Relaxed point defects in Sc6Nb21C26 (Fm-3m)

Each is one defect in a periodic cell, named by the atoms that it adds and removes. Nearby atoms may have rearranged, and its site needn't be the most stable one. Unless it was free, the lattice is the bulk crystal's, which may come from another functional.

One interstitial H atom (C26HNb21Sc6), relaxed in LDA with the lattice free:
54
Lattice="6.6636 0 -6.6636 -6.6636 -6.6636 0 0 6.6636 -6.6636" pbc="T T T"
C 2.231 2.229 -13.319
C 4.406 4.404 -13.319
H 6.651 6.648 -13.319
C 2.231 -0.015 -11.074
C -0.013 2.229 -11.074
Nb 2.197 2.195 -11.108
C 2.207 4.429 -11.099
Nb 4.44 4.438 -11.108
C 6.651 4.404 -11.074
C 4.406 6.648 -11.074
Sc -0.013 -0.015 -11.023
Nb -0.013 -2.226 -8.866
C 2.207 -2.235 -8.875
Nb -2.223 -0.015 -8.866
C -0.013 -0.015 -8.866
Nb 2.197 -0.015 -8.866
C 4.406 -0.015 -8.899
C -2.233 2.204 -8.875
Nb -0.013 2.195 -8.866
C 2.207 2.204 -8.875
Nb 4.44 2.195 -8.866
C 6.651 2.229 -8.899
C -0.013 4.404 -8.899
Nb 2.197 4.438 -8.866
C 4.431 4.429 -8.875
C 2.231 6.648 -8.899
Sc -0.013 -4.383 -6.655
Nb -2.223 -2.226 -6.655
C -0.013 -2.227 -6.655
Nb 2.197 -2.226 -6.655
Sc -4.381 -0.015 -6.655
C -2.224 -0.015 -6.655
Nb -0.013 -0.015 -6.655
C 2.198 -0.015 -6.655
Sc 4.355 -0.015 -6.655
Nb -2.223 2.195 -6.655
C -0.013 2.196 -6.655
Nb 2.197 2.195 -6.655
C 4.406 2.229 -6.655
Sc -0.013 4.352 -6.655
C 2.231 4.404 -6.655
Nb -2.223 -4.468 -4.445
Nb -4.466 -2.226 -4.445
C -2.233 -2.235 -4.436
Nb -0.013 -2.226 -4.445
Nb -2.223 -0.015 -4.445
C -0.013 -0.015 -4.444
Nb 2.197 -0.015 -4.445
C -2.233 2.204 -4.436
Nb -0.013 2.195 -4.445
C 2.207 2.204 -4.436
Sc -0.013 -0.015 -2.288
Nb -4.466 -4.468 -2.202
Nb -2.223 -2.226 -2.202
